Relaxed point defects in W2Se13Bi3Al3 (P312)

Each is one defect in a periodic cell, named by the atoms that it adds and removes. Nearby atoms may have rearranged, and its site needn't be the most stable one. Unless it was free, the lattice is the bulk crystal's, which may come from another functional.

One Se vacancy (Al18Bi18Se77W12, charge +2), relaxed in r2SCAN+rVV10:
125
Lattice="9.9943 5.7702 0 0 11.5404 0 0 0 26.6217" pbc="T T T"
W 0 0.001 0.018
W 1.669 2.884 0.018
W 4.99 2.884 0.016
W 3.33 5.771 0.018
W 6.661 5.78 0.016
W 1.66 8.655 0.017
W 5.001 8.654 0.017
W 8.323 8.655 0.018
W 3.33 11.548 0.018
W 6.662 11.543 0.016
W 9.992 11.547 0.017
W 8.334 14.424 0.017
Se 1.663 0.963 1.674
Se 3.33 3.849 1.673
Se 6.66 3.851 1.651
Se 1.663 6.734 1.671
Se 4.994 6.734 1.674
Se 8.328 6.733 1.673
Se 3.33 9.619 1.656
Se 6.66 9.622 1.671
Se 9.992 9.619 1.657
Se 4.997 12.504 1.673
Se 8.325 12.504 1.673
Se 9.993 15.39 1.674
Se 3.228 5.74 5.022
Se 6.698 7.744 5.013
Se 6.701 15.266 5.049
Se 3.317 9.595 5.106
Se 9.979 9.61 5.103
Se 6.675 11.515 5.086
Se 9.976 13.415 5.095
Se 3.334 13.45 5.081
Se 9.975 17.278 5.091
Bi 5.539 5.742 6.507
Bi 2.2 3.817 6.777
Bi 2.195 7.666 6.786
Bi 8.877 7.681 6.769
Bi 5.557 9.597 6.765
Bi 2.21 11.527 6.778
Bi 8.872 11.51 6.839
Bi 5.55 13.416 6.786
Bi 8.891 15.339 6.799
Se 4.492 3.929 8.825
Se 7.68 5.773 8.822
Se 4.493 7.62 8.82
Se 1.131 5.778 8.932
Se 7.761 9.604 8.939
Se 7.768 13.483 8.937
Se 1.148 1.862 9.082
Se 1.153 9.699 9.05
Se 4.348 11.543 9.093
Al 3.523 2.245 10.31
Al 9.624 5.778 10.302
Al 3.531 9.304 10.306
Al 0.004 3.839 10.598
Al 3.313 5.777 10.608
Al 0.005 7.697 10.59
Al 6.681 7.72 10.621
Al 6.659 11.535 10.605
Al 6.681 15.376 10.609
Se 2.258 3.826 11.744
Se 5.556 5.778 11.713
Se 2.253 7.736 11.738
Se 8.896 7.657 11.748
Se 8.89 11.541 11.747
Se 5.522 13.484 11.746
Se 8.907 15.432 11.741
Se 5.52 9.604 11.753
Se 1.114 1.91 14.894
Se 4.441 3.846 14.911
Se 1.113 5.766 14.9
Se 7.768 5.766 14.912
Se 4.441 7.686 14.911
Se 1.112 9.62 14.9
Se 7.769 9.61 14.897
Se 4.429 11.536 14.896
Se 7.769 13.464 14.898
Al 3.33 1.923 16.08
Al 0 3.841 16.074
Al 3.33 5.768 16.086
Al 9.992 5.769 16.082
Al -0.001 7.694 16.074
Al 6.661 7.693 16.084
Al 3.33 9.614 16.085
Al 6.657 11.539 16.071
Al 6.661 15.384 16.088
Se 2.211 3.838 17.695
Se 5.551 5.759 17.704
Se 2.218 7.69 17.698
Se 8.887 7.693 17.695
Se 5.547 9.614 17.693
Se 2.22 11.53 17.698
Se 8.882 11.529 17.686
Se 5.554 13.455 17.696
Se 8.88 15.378 17.697
Bi 1.124 1.944 19.825
Bi 4.444 3.871 19.818
Bi 1.117 5.799 19.82
Bi 7.784 5.799 19.82
Bi 4.454 7.716 19.821
Bi 1.113 9.642 19.826
Bi 7.776 9.644 19.822
Bi 4.451 11.571 19.825
Bi 7.787 13.483 19.821
Se 0.006 0.025 21.525
Se 3.342 1.948 21.528
Se 0.007 3.87 21.5
Se 6.67 3.869 21.495
Se 3.338 5.795 21.52
Se 0.009 7.716 21.528
Se 6.672 7.716 21.525
Se 3.339 9.64 21.501
Se 6.67 11.566 21.525
Se 1.663 0.963 24.981
Se 6.661 3.849 24.997
Se 3.329 3.85 24.98
Se 1.664 6.733 24.981
Se 4.993 6.734 24.98
Se 8.329 6.734 24.98
Se 3.33 9.619 24.997
Se 6.661 9.62 24.98
Se 9.992 9.618 24.998
Se 4.996 12.503 24.98
Se 8.326 12.504 24.98
Se 9.993 15.391 24.98

One Se vacancy (Al18Bi18Se77W12, charge -2), relaxed in r2SCAN+rVV10:
125
Lattice="9.9943 5.7702 0 0 11.5404 0 0 0 26.6217" pbc="T T T"
W 1.672 2.883 0.016
W 4.993 2.885 0.014
W 0.003 5.777 0.015
W 3.332 5.77 0.011
W 6.663 5.773 0.013
W 1.661 8.651 0.015
W 5.002 8.651 0.014
W 8.325 8.654 0.015
W 0.002 11.54 0.007
W 3.331 11.548 0.015
W 6.665 11.542 0.013
W 8.334 14.422 0.013
Se 1.659 0.96 1.676
Se 0 3.85 1.659
Se 3.332 3.849 1.675
Se 6.663 3.846 1.654
Se 1.668 6.731 1.675
Se 4.995 6.729 1.674
Se 8.334 6.729 1.674
Se 3.33 9.617 1.656
Se 6.662 9.619 1.674
Se 4.999 12.505 1.675
Se 8.328 12.503 1.676
Se 9.993 15.393 1.674
Se 0.003 7.64 4.945
Se 3.272 13.408 5.015
Se 6.68 15.392 5.049
Se 3.3 5.701 5.091
Se 6.647 7.656 5.086
Se 3.4 9.546 5.11
Se 9.945 9.504 5.119
Se 6.644 11.495 5.097
Bi 9.182 15.78 6.629
Bi 2.165 3.717 6.737
Bi 5.555 5.693 6.741
Bi 2.14 7.633 6.695
Bi 2.023 11.346 6.684
Bi 5.543 13.444 6.749
Bi 8.832 7.415 6.799
Bi 8.886 11.546 6.755
Bi 5.579 9.572 6.869
Se 7.778 13.528 8.848
Se 4.447 3.864 8.892
Se 1.119 5.796 8.882
Se 4.405 7.714 8.904
Se 7.773 9.735 8.949
Se 4.532 11.564 8.912
Se 1.112 1.957 8.956
Se 7.703 5.887 9.014
Se 1.154 9.686 8.979
Al 6.676 11.57 10.445
Al 3.326 1.934 10.5
Al 6.633 3.833 10.498
Al 3.326 5.787 10.516
Al 3.355 9.619 10.542
Al 9.993 9.614 10.506
Al 9.975 13.446 10.495
Al 0.019 0.035 10.565
Al 6.654 7.695 10.57
Se 2.228 3.875 11.692
Se 5.522 5.755 11.724
Se 2.201 7.699 11.7
Se 5.559 9.624 11.73
Se 2.259 11.56 11.733
Se 8.898 11.554 11.706
Se 5.541 13.476 11.702
Se 8.876 15.393 11.675
Se 8.893 7.724 11.754
Se 1.112 1.919 14.918
Se 4.442 3.84 14.914
Se 1.11 5.765 14.918
Se 7.774 5.764 14.917
Se 4.441 7.688 14.919
Se 1.11 9.612 14.917
Se 7.771 9.612 14.918
Se 4.443 11.533 14.916
Se 7.775 13.462 14.911
Al 0 3.845 16.067
Al 3.333 5.764 16.061
Al 6.665 7.69 16.066
Al 3.332 9.616 16.071
Al 0.003 11.539 16.069
Al 6.666 11.544 16.063
Al 3.336 13.46 16.061
Al 9.993 13.462 16.064
Al 6.663 15.382 16.066
Se 2.214 3.841 17.736
Se 5.556 5.759 17.733
Se 2.221 7.693 17.736
Se 8.884 7.688 17.733
Se 5.543 9.61 17.739
Se 2.217 11.525 17.732
Se 8.882 11.529 17.73
Se 5.555 13.459 17.729
Se 8.878 15.378 17.732
Bi 1.124 1.947 19.833
Bi 4.445 3.874 19.827
Bi 1.121 5.803 19.825
Bi 7.785 5.8 19.832
Bi 4.454 7.714 19.828
Bi 1.112 9.641 19.833
Bi 7.777 9.64 19.828
Bi 4.451 11.573 19.826
Bi 7.786 13.484 19.828
Se 0.008 0.026 21.543
Se 3.341 1.951 21.545
Se 0.008 3.874 21.514
Se 6.672 3.869 21.515
Se 3.335 5.795 21.54
Se 0.005 7.716 21.545
Se 6.672 7.717 21.542
Se 3.342 9.642 21.513
Se 6.669 11.562 21.535
Se 1.667 0.964 24.977
Se 0 3.848 24.996
Se 3.331 3.848 24.977
Se 6.663 3.847 24.991
Se 1.666 6.732 24.976
Se 4.997 6.732 24.977
Se 8.328 6.733 24.978
Se 0 9.616 24.977
Se 3.331 9.617 24.996
Se 6.662 9.619 24.979
Se 4.998 12.503 24.979
Se 8.329 12.501 24.978

One Se vacancy (Al18Bi18Se77W12, charge +1, atomic moments summing to 0.6 μB), loosely relaxed in r2SCAN+rVV10:
125
Lattice="9.9943 5.7702 0 0 11.5404 0 0 0 26.6217" pbc="T T T"
Se 1.667 0.964 1.646
Se 0.004 3.853 1.632
Se 3.337 3.854 1.642
Se 6.667 3.854 1.622
Se 1.669 6.739 1.642
Se 4.998 6.735 1.645
Se 8.333 6.734 1.647
Se 0.003 9.623 1.648
Se 3.336 9.624 1.62
Se 6.665 9.622 1.643
Se 5.002 12.507 1.643
Se 8.332 12.508 1.643
Se 6.758 11.486 4.899
Se 3.264 1.898 4.957
Se 3.152 5.712 5.01
Se 6.609 7.696 4.989
Se 3.215 9.522 5.01
Se 6.633 15.278 5.034
Se 9.958 9.582 5.132
Se 9.953 13.403 5.126
Se 9.97 17.279 5.202
Bi 5.48 5.718 6.466
Bi 5.449 13.195 6.64
Bi 5.451 9.747 6.664
Bi 2.197 3.76 6.768
Bi 2.175 7.665 6.801
Bi 8.814 7.673 6.821
Bi 2.32 11.489 6.765
Bi 8.834 11.504 6.805
Bi 8.823 15.314 6.856
Se 7.597 5.743 8.773
Se 0.967 1.862 8.905
Se 4.486 3.8 8.873
Se 1.125 5.717 8.885
Se 4.487 7.726 8.856
Se 1.026 9.644 8.873
Se 7.696 13.447 8.94
Se 7.609 9.642 8.965
Se 4.038 11.532 9.711
Al 9.627 5.778 10.146
Al 3.326 5.717 10.535
Al 9.957 9.555 10.492
Al 9.924 13.466 10.474
Al 3.729 2.248 10.619
Al 6.691 7.724 10.596
Al 3.663 9.262 10.594
Al 6.75 15.364 10.572
Al 6.569 11.471 10.763
Se 2.217 3.786 11.732
Se 5.563 5.755 11.664
Se 8.922 7.606 11.674
Se 2.188 7.675 11.695
Se 8.924 11.515 11.705
Se 8.982 15.471 11.673
Se 5.749 13.571 11.938
Se 5.665 9.463 11.981
Se 1.13 1.933 14.913
Se 4.454 3.871 14.934
Se 1.132 5.787 14.93
Se 7.784 5.791 14.922
Se 4.449 7.705 14.938
Se 1.137 9.644 14.917
Se 7.802 9.638 14.932
Se 4.455 11.564 14.915
Se 7.81 13.485 14.935
Al 0.014 0.024 16.087
Al 3.346 1.949 16.094
Al 0.029 3.862 16.098
Al 6.682 3.87 16.096
Al 3.345 5.791 16.107
Al 0.034 7.723 16.097
Al 6.68 7.72 16.091
Al 3.35 9.644 16.1
Al 6.682 11.566 16.093
Se 2.227 3.852 17.723
Se 5.567 5.775 17.73
Se 2.23 7.71 17.728
Se 8.905 7.708 17.719
Se 5.561 9.632 17.714
Se 2.239 11.549 17.719
Se 8.9 11.547 17.732
Se 5.571 13.475 17.717
Se 8.899 15.405 17.72
Bi 1.139 1.96 19.841
Bi 4.461 3.892 19.837
Bi 1.134 5.816 19.836
Bi 7.8 5.819 19.838
Bi 4.474 7.733 19.838
Bi 1.126 9.665 19.84
Bi 7.79 9.662 19.834
Bi 4.466 11.589 19.834
Bi 7.803 13.503 19.828
Se 0.021 0.045 21.546
Se 3.358 1.965 21.543
Se 0.02 3.888 21.511
Se 6.686 3.89 21.509
Se 3.358 5.815 21.538
Se 0.024 7.736 21.54
Se 6.686 7.736 21.544
Se 3.357 9.662 21.511
Se 6.688 11.588 21.534
Se 1.667 0.968 24.955
Se 0.004 3.851 24.974
Se 3.333 3.853 24.955
Se 6.667 3.853 24.97
Se 1.669 6.736 24.954
Se 4.999 6.736 24.953
Se 8.333 6.737 24.955
Se 0.003 9.625 24.952
Se 3.335 9.623 24.971
Se 6.668 9.623 24.955
Se 5.002 12.506 24.953
Se 8.332 12.507 24.954
W 0.004 0.004 26.612
W 1.674 2.886 26.614
W 4.997 2.887 26.609
W 0.004 5.78 26.611
W 3.336 5.776 26.61
W 6.666 5.782 26.61
W 1.663 8.659 26.609
W 5.008 8.655 26.609
W 8.329 8.656 26.613
W 6.668 11.545 26.61
W 3.335 11.553 26.609
W 8.339 14.428 26.609

One Se vacancy (Al18Bi18Se77W12, charge -1, atomic moments summing to 0.7 μB), relaxed in r2SCAN+rVV10:
125
Lattice="9.9943 5.7702 0 0 11.5404 0 0 0 26.6217" pbc="T T T"
W 0.001 0 0.002
W 1.671 2.882 0.009
W 4.992 2.883 0.009
W 0.001 5.776 0.008
W 3.332 5.77 0.008
W 6.663 5.775 0.009
W 1.661 8.653 0.009
W 5.002 8.652 0.009
W 8.324 8.653 0.009
W 3.33 11.546 0.01
W 6.664 11.541 0.009
W 8.334 14.423 0.009
Se 0 3.848 1.648
Se 6.662 3.847 1.649
Se 1.659 0.96 1.667
Se 3.33 3.849 1.667
Se 1.666 6.732 1.667
Se 4.996 6.731 1.667
Se 8.333 6.73 1.667
Se -0.001 9.624 1.667
Se 3.331 9.617 1.65
Se 6.662 9.618 1.667
Se 4.998 12.503 1.668
Se 8.328 12.503 1.668
Se 3.253 13.409 5.04
Se 6.711 3.876 5.102
Se 3.307 5.736 5.068
Se 0.001 7.738 5.064
Se 6.662 7.664 5.093
Se 9.975 9.534 5.106
Se 3.34 9.598 5.134
Se 6.651 11.517 5.092
Bi 2.194 3.774 6.741
Bi 5.542 5.737 6.76
Bi 8.887 7.475 6.771
Bi 2.198 7.658 6.755
Bi 5.566 9.595 6.838
Bi 2.014 11.425 6.755
Bi 8.882 11.53 6.779
Bi 5.521 13.449 6.758
Bi 9.057 15.622 6.776
Se 1.114 1.95 8.932
Se 4.451 3.86 8.892
Se 1.114 5.788 8.891
Se 7.742 5.83 8.943
Se 4.431 7.716 8.918
Se 1.144 9.644 8.943
Se 7.778 9.694 8.903
Se 4.5 11.561 8.886
Se 7.769 13.496 8.852
Al 0.013 0.009 10.545
Al 3.332 1.93 10.513
Al 3.328 5.773 10.533
Al 9.992 9.614 10.516
Al 6.665 11.545 10.465
Al 9.983 13.427 10.523
Al 6.63 15.363 10.512
Al 6.653 7.689 10.559
Al 3.359 9.601 10.552
Se 2.223 3.856 11.696
Se 5.54 5.756 11.711
Se 2.211 7.687 11.708
Se 8.886 7.7 11.715
Se 5.561 9.614 11.718
Se 2.244 11.542 11.704
Se 8.885 11.538 11.701
Se 5.545 13.462 11.698
Se 8.874 15.377 11.665
Se 1.111 1.919 14.916
Se 4.441 3.842 14.915
Se 1.11 5.766 14.917
Se 7.774 5.765 14.917
Se 4.441 7.689 14.917
Se 1.109 9.613 14.915
Se 7.773 9.612 14.917
Se 4.442 11.536 14.917
Se 7.773 13.46 14.911
Al 0.001 3.845 16.072
Al 3.332 5.767 16.068
Al 6.663 7.691 16.069
Al 3.331 9.615 16.074
Al 0.002 11.539 16.072
Al 6.665 11.541 16.068
Al 3.333 13.462 16.068
Al 9.993 13.463 16.069
Al 6.663 15.384 16.071
Se 2.216 3.844 17.728
Se 5.555 5.762 17.727
Se 2.223 7.695 17.729
Se 8.887 7.692 17.727
Se 5.547 9.613 17.727
Se 2.22 11.532 17.726
Se 8.883 11.533 17.726
Se 5.556 13.462 17.726
Se 8.88 15.382 17.726
Bi 1.124 1.944 19.829
Bi 4.446 3.872 19.827
Bi 1.122 5.801 19.825
Bi 7.787 5.801 19.827
Bi 4.456 7.717 19.826
Bi 1.115 9.642 19.828
Bi 7.776 9.64 19.827
Bi 4.453 11.568 19.826
Bi 7.788 13.486 19.828
Se 0.01 0.026 21.54
Se 3.343 1.948 21.541
Se 0.009 3.873 21.511
Se 6.673 3.873 21.512
Se 3.341 5.797 21.536
Se 0.011 7.719 21.542
Se 6.673 7.717 21.542
Se 3.341 9.642 21.512
Se 6.671 11.566 21.537
Se 1.666 0.963 24.971
Se 0 3.848 24.99
Se 3.331 3.849 24.972
Se 6.662 3.847 24.99
Se 1.666 6.732 24.973
Se 4.996 6.732 24.972
Se 8.327 6.733 24.971
Se 0 9.617 24.971
Se 3.331 9.618 24.991
Se 6.662 9.619 24.973
Se 4.997 12.502 24.974
Se 8.327 12.502 24.973

One Al vacancy (Al17Bi18Se78W12, charge -3), loosely relaxed in r2SCAN+rVV10:
125
Lattice="9.9943 5.7702 0 0 11.5404 0 0 0 26.6217" pbc="T T T"
W 0.001 0.001 0.054
W 1.669 2.882 0.054
W 4.993 2.884 0.054
W 0 5.775 0.054
W 3.333 5.769 0.054
W 6.663 5.777 0.058
W 1.661 8.653 0.054
W 5.003 8.651 0.057
W 8.322 8.652 0.058
W 3.332 11.545 0.054
W 6.663 11.539 0.054
W 8.333 14.423 0.054
Se 1.664 0.961 1.717
Se 3.33 3.847 1.716
Se 6.663 3.848 1.7
Se 1.667 6.731 1.715
Se 4.994 6.731 1.721
Se 8.33 6.731 1.721
Se -0.001 9.62 1.716
Se 3.33 9.617 1.7
Se 6.661 9.619 1.721
Se 9.993 9.618 1.7
Se 4.997 12.502 1.716
Se 8.326 12.501 1.715
Se 6.649 7.644 4.982
Se 3.292 5.693 5.137
Se 0.016 11.517 5.138
Se 6.628 11.526 5.132
Se 9.987 13.436 5.078
Se 0.026 3.806 5.166
Se 3.312 9.613 5.171
Se 3.32 13.42 5.216
Se 6.627 15.313 5.175
Bi 5.538 5.751 6.841
Bi 2.215 7.654 6.8
Bi 8.847 7.659 6.838
Bi 5.56 9.555 6.837
Bi 8.866 11.509 6.793
Bi 8.877 15.361 6.805
Bi 2.221 3.792 6.959
Bi 2.215 11.527 6.957
Bi 5.521 13.419 6.959
Se 4.49 11.416 8.848
Se 0.985 1.909 8.851
Se 4.497 3.925 8.856
Se 1.095 5.783 8.907
Se 7.765 5.752 8.906
Se 4.427 7.687 8.911
Se 1.094 9.572 8.915
Se 7.785 9.629 8.922
Se 7.807 13.464 8.906
Al 0 7.692 10.547
Al 6.661 7.692 10.475
Al 0.082 3.847 10.611
Al 3.283 5.698 10.606
Al 3.282 9.677 10.604
Al 0.083 11.529 10.621
Al 6.631 11.609 10.619
Al 6.623 15.316 10.6
Se 2.191 3.899 11.744
Se 5.557 5.781 11.693
Se 2.236 7.686 11.693
Se 8.871 7.69 11.695
Se 5.556 9.606 11.695
Se 8.884 11.531 11.694
Se 5.618 13.466 11.741
Se 8.87 15.4 11.691
Se 2.191 11.477 11.754
Se 1.107 1.93 14.819
Se 4.448 3.859 14.821
Se 1.111 5.779 14.832
Se 4.448 7.699 14.85
Se 1.11 9.617 14.826
Se 4.45 11.542 14.821
Se 7.78 13.469 14.83
Se 7.775 5.779 14.851
Se 7.774 9.619 14.851
Al 3.335 1.933 15.939
Al 0.012 3.857 15.976
Al 3.329 5.771 15.974
Al 0.003 7.701 15.97
Al 6.665 7.701 16.004
Al 3.328 9.632 15.972
Al 0.014 11.546 15.97
Al 6.665 11.559 15.974
Al 6.663 15.386 15.976
Se 2.222 3.854 17.645
Se 2.225 11.542 17.641
Se 5.56 13.473 17.646
Se 5.556 5.772 17.667
Se 2.234 7.704 17.666
Se 8.892 7.703 17.668
Se 5.553 9.625 17.668
Se 8.886 11.539 17.666
Se 8.88 15.401 17.666
Bi 1.126 5.806 19.734
Bi 7.786 5.809 19.75
Bi 1.119 9.651 19.731
Bi 7.782 9.651 19.75
Bi 7.79 13.496 19.733
Bi 1.128 1.955 19.753
Bi 4.451 3.881 19.757
Bi 4.461 7.725 19.75
Bi 4.457 11.577 19.751
Se 0.019 3.883 21.443
Se 6.676 3.88 21.446
Se 3.344 9.656 21.443
Se 0.015 0.037 21.462
Se 3.347 1.957 21.474
Se 3.343 5.805 21.465
Se 0.016 7.729 21.453
Se 6.678 7.732 21.48
Se 6.674 11.582 21.461
Se 1.664 0.961 25.017
Se 3.331 3.848 25.018
Se 6.663 3.849 25.032
Se 1.666 6.731 25.018
Se 4.997 6.732 25.019
Se 8.328 6.733 25.019
Se -0.001 9.619 25.018
Se 3.333 9.616 25.031
Se 6.662 9.616 25.019
Se 9.991 9.616 25.031
Se 4.998 12.502 25.018
Se 8.327 12.502 25.018

One Al vacancy (Al17Bi18Se78W12, charge -1, atomic moments summing to 1.3 μB), relaxed in r2SCAN+rVV10:
125
Lattice="9.9943 5.7702 0 0 11.5404 0 0 0 26.6217" pbc="T T T"
W 1.671 2.881 0.029
W 0 5.774 0.029
W 3.333 5.768 0.028
W 6.663 5.775 0.03
W 1.662 8.652 0.029
W 5.003 8.651 0.03
W 8.324 8.652 0.03
W 0.001 11.54 0.028
W 3.332 11.544 0.029
W 6.663 11.538 0.029
W 4.994 14.422 0.028
W 8.334 14.421 0.028
Se 1.664 0.96 1.688
Se -0.001 3.846 1.671
Se 3.331 3.846 1.687
Se 6.663 3.846 1.67
Se 1.667 6.73 1.686
Se 4.996 6.73 1.689
Se 8.33 6.73 1.688
Se -0.001 9.618 1.686
Se 3.331 9.616 1.671
Se 6.662 9.617 1.689
Se 4.998 12.501 1.687
Se 8.326 12.5 1.687
Se 3.308 5.704 5.119
Se 6.651 7.65 5.05
Se 0.016 11.526 5.12
Se 6.622 11.527 5.125
Se 9.988 13.435 5.068
Se 6.623 15.325 5.144
Se 0.019 3.8 5.151
Se 3.322 9.622 5.151
Se 3.322 13.43 5.167
Bi 5.538 5.74 6.831
Bi 2.211 7.663 6.787
Bi 8.865 7.661 6.841
Bi 5.552 9.582 6.847
Bi 8.869 11.516 6.793
Bi 8.878 15.358 6.78
Bi 2.224 3.806 6.899
Bi 2.216 11.532 6.896
Bi 5.526 13.433 6.903
Se 1.02 1.915 8.898
Se 4.485 3.918 8.901
Se 1.095 5.791 8.875
Se 7.768 5.754 8.906
Se 4.433 7.684 8.908
Se 1.095 9.585 8.874
Se 7.782 9.624 8.909
Se 4.477 11.453 8.889
Se 7.802 13.465 8.875
Al 0.01 0.016 10.509
Al 6.631 3.834 10.531
Al 0 7.694 10.523
Al 6.667 7.701 10.54
Al 3.335 9.626 10.511
Al 0.039 3.851 10.564
Al 3.328 5.739 10.55
Al 6.653 11.572 10.557
Se 2.188 3.932 11.689
Se 5.563 5.787 11.704
Se 2.223 7.696 11.683
Se 8.884 7.696 11.703
Se 5.554 9.621 11.7
Se 2.139 11.397 11.72
Se 8.888 11.548 11.677
Se 5.667 13.479 11.705
Se 8.882 15.392 11.682
Se 1.11 1.925 14.868
Se 4.444 3.851 14.868
Se 1.111 5.772 14.873
Se 7.774 5.772 14.883
Se 4.442 7.696 14.88
Se 1.109 9.615 14.881
Se 7.773 9.619 14.878
Se 4.443 11.542 14.87
Se 7.775 13.465 14.873
Al 0.004 0.008 16.03
Al 3.333 1.929 16.013
Al 0.004 3.85 16.028
Al 6.661 3.848 16.03
Al 3.332 5.771 16.027
Al 6.664 7.699 16.033
Al 3.334 9.624 16.032
Al 6.662 11.547 16.027
Al 9.992 13.461 16.032
Se 2.22 3.849 17.681
Se 5.554 5.767 17.689
Se 2.228 7.696 17.691
Se 8.889 7.7 17.689
Se 5.553 9.62 17.688
Se 2.224 11.539 17.681
Se 8.886 11.536 17.687
Se 5.558 13.469 17.683
Se 8.88 15.391 17.692
Bi 1.127 1.952 19.789
Bi 4.448 3.877 19.788
Bi 1.122 5.804 19.785
Bi 7.786 5.806 19.785
Bi 4.46 7.722 19.788
Bi 1.117 9.649 19.784
Bi 7.78 9.648 19.793
Bi 4.455 11.576 19.788
Bi 7.79 13.491 19.785
Se 0.012 0.033 21.498
Se 3.345 1.953 21.506
Se 0.014 3.878 21.478
Se 6.675 3.878 21.475
Se 3.343 5.803 21.498
Se 0.014 7.725 21.501
Se 6.677 7.725 21.507
Se 3.344 9.65 21.476
Se 6.672 11.574 21.5
Se 1.665 0.961 24.993
Se -0.001 3.845 25.009
Se 3.331 3.847 24.993
Se 6.663 3.846 25.008
Se 1.667 6.73 24.993
Se 4.997 6.731 24.993
Se 8.329 6.731 24.993
Se 0 9.617 24.993
Se 3.332 9.615 25.008
Se 6.662 9.616 24.993
Se 4.998 12.5 24.993
Se 8.327 12.5 24.993

One Bi vacancy (Al18Bi17Se78W12, charge -3), relaxed in r2SCAN+rVV10:
125
Lattice="9.9943 5.7702 0 0 11.5404 0 0 0 26.6217" pbc="T T T"
W 1.671 2.886 0.074
W 4.988 2.887 0.077
W 3.331 5.771 0.072
W 6.662 5.78 0.074
W 9.99 5.774 0.076
W 1.662 8.661 0.078
W 4.995 8.657 0.077
W 8.321 8.654 0.071
W 3.329 11.545 0.081
W 6.661 11.544 0.073
W 9.992 11.549 0.07
W 8.331 14.426 0.075
Se 1.659 0.965 1.739
Se 3.328 3.852 1.74
Se 6.66 3.852 1.719
Se 1.665 6.734 1.734
Se 4.992 6.733 1.736
Se 8.328 6.735 1.739
Se 3.329 9.618 1.733
Se 6.66 9.621 1.734
Se 9.991 9.62 1.711
Se 4.995 12.505 1.74
Se 8.325 12.504 1.733
Se 9.99 15.395 1.74
Se 3.295 13.38 5.029
Se 3.311 5.758 5.12
Se 6.647 7.675 5.106
Se 9.971 9.605 5.123
Se 0.104 11.509 5.14
Se 6.671 11.505 5.084
Se 9.974 13.411 5.097
Se 6.67 15.344 5.181
Se 3.188 9.81 5.295
Bi 2.25 3.67 6.708
Bi 8.965 7.562 6.739
Bi 5.398 13.373 6.719
Bi 5.535 5.74 6.794
Bi 2.228 7.791 6.772
Bi 5.418 9.621 6.754
Bi 8.993 15.438 6.769
Bi 8.867 11.517 6.867
Se 4.453 3.848 8.892
Se 1.116 5.747 8.907
Se 7.781 5.759 8.893
Se 4.433 7.703 8.907
Se 7.778 9.601 8.934
Se 7.755 13.466 8.899
Se 1.105 1.916 8.965
Se 1.102 9.586 8.998
Se 4.453 11.525 8.991
Al 0.015 3.791 10.448
Al 3.302 5.738 10.499
Al 0.02 7.713 10.462
Al 6.68 7.706 10.518
Al 3.323 9.606 10.517
Al 0.016 11.51 10.505
Al 6.62 11.518 10.462
Al 3.307 13.404 10.497
Al 6.66 15.341 10.491
Se 5.552 5.755 11.65
Se 2.235 3.823 11.706
Se 2.236 7.653 11.72
Se 8.875 7.659 11.719
Se 5.549 9.581 11.734
Se 8.884 11.528 11.655
Se 5.54 13.462 11.708
Se 8.851 15.375 11.714
Se 2.212 11.513 11.752
Se 1.112 1.927 14.849
Se 4.444 3.852 14.848
Se 1.111 5.771 14.844
Se 4.444 7.692 14.849
Se 1.111 9.618 14.85
Se 7.776 9.621 14.844
Se 7.774 13.465 14.842
Se 7.771 5.773 14.85
Se 4.443 11.545 14.852
Al 0 0.005 15.99
Al 3.334 1.932 15.99
Al 6.665 3.849 15.991
Al 0.001 3.854 15.989
Al 3.331 5.774 15.99
Al 6.666 7.702 15.988
Al 3.334 9.619 15.993
Al 6.668 11.545 15.985
Al 9.993 13.465 15.982
Se 2.224 3.855 17.672
Se 5.557 5.774 17.677
Se 2.23 7.703 17.673
Se 8.891 7.703 17.671
Se 5.555 9.624 17.67
Se 2.226 11.545 17.674
Se 8.889 11.545 17.669
Se 5.559 13.475 17.673
Se 8.885 15.395 17.671
Bi 1.128 1.956 19.763
Bi 4.452 3.88 19.76
Bi 1.125 5.806 19.762
Bi 7.787 5.807 19.759
Bi 4.46 7.727 19.76
Bi 1.121 9.653 19.763
Bi 7.783 9.65 19.762
Bi 4.455 11.576 19.762
Bi 7.79 13.497 19.762
Se 0.015 0.039 21.478
Se 3.348 1.958 21.482
Se 0.014 3.884 21.462
Se 6.677 3.884 21.462
Se 3.347 5.809 21.477
Se 0.016 7.729 21.48
Se 6.68 7.73 21.481
Se 3.346 9.654 21.463
Se 6.677 11.578 21.478
Se 1.664 0.963 25.042
Se 3.33 3.85 25.037
Se 1.665 6.738 25.04
Se 4.994 6.736 25.039
Se 8.327 6.733 25.036
Se 6.657 9.622 25.039
Se 9.993 9.619 25.049
Se 4.992 12.505 25.043
Se 8.324 12.507 25.038
Se 9.992 15.392 25.041
Se 6.659 3.85 25.052
Se 3.328 9.622 25.053
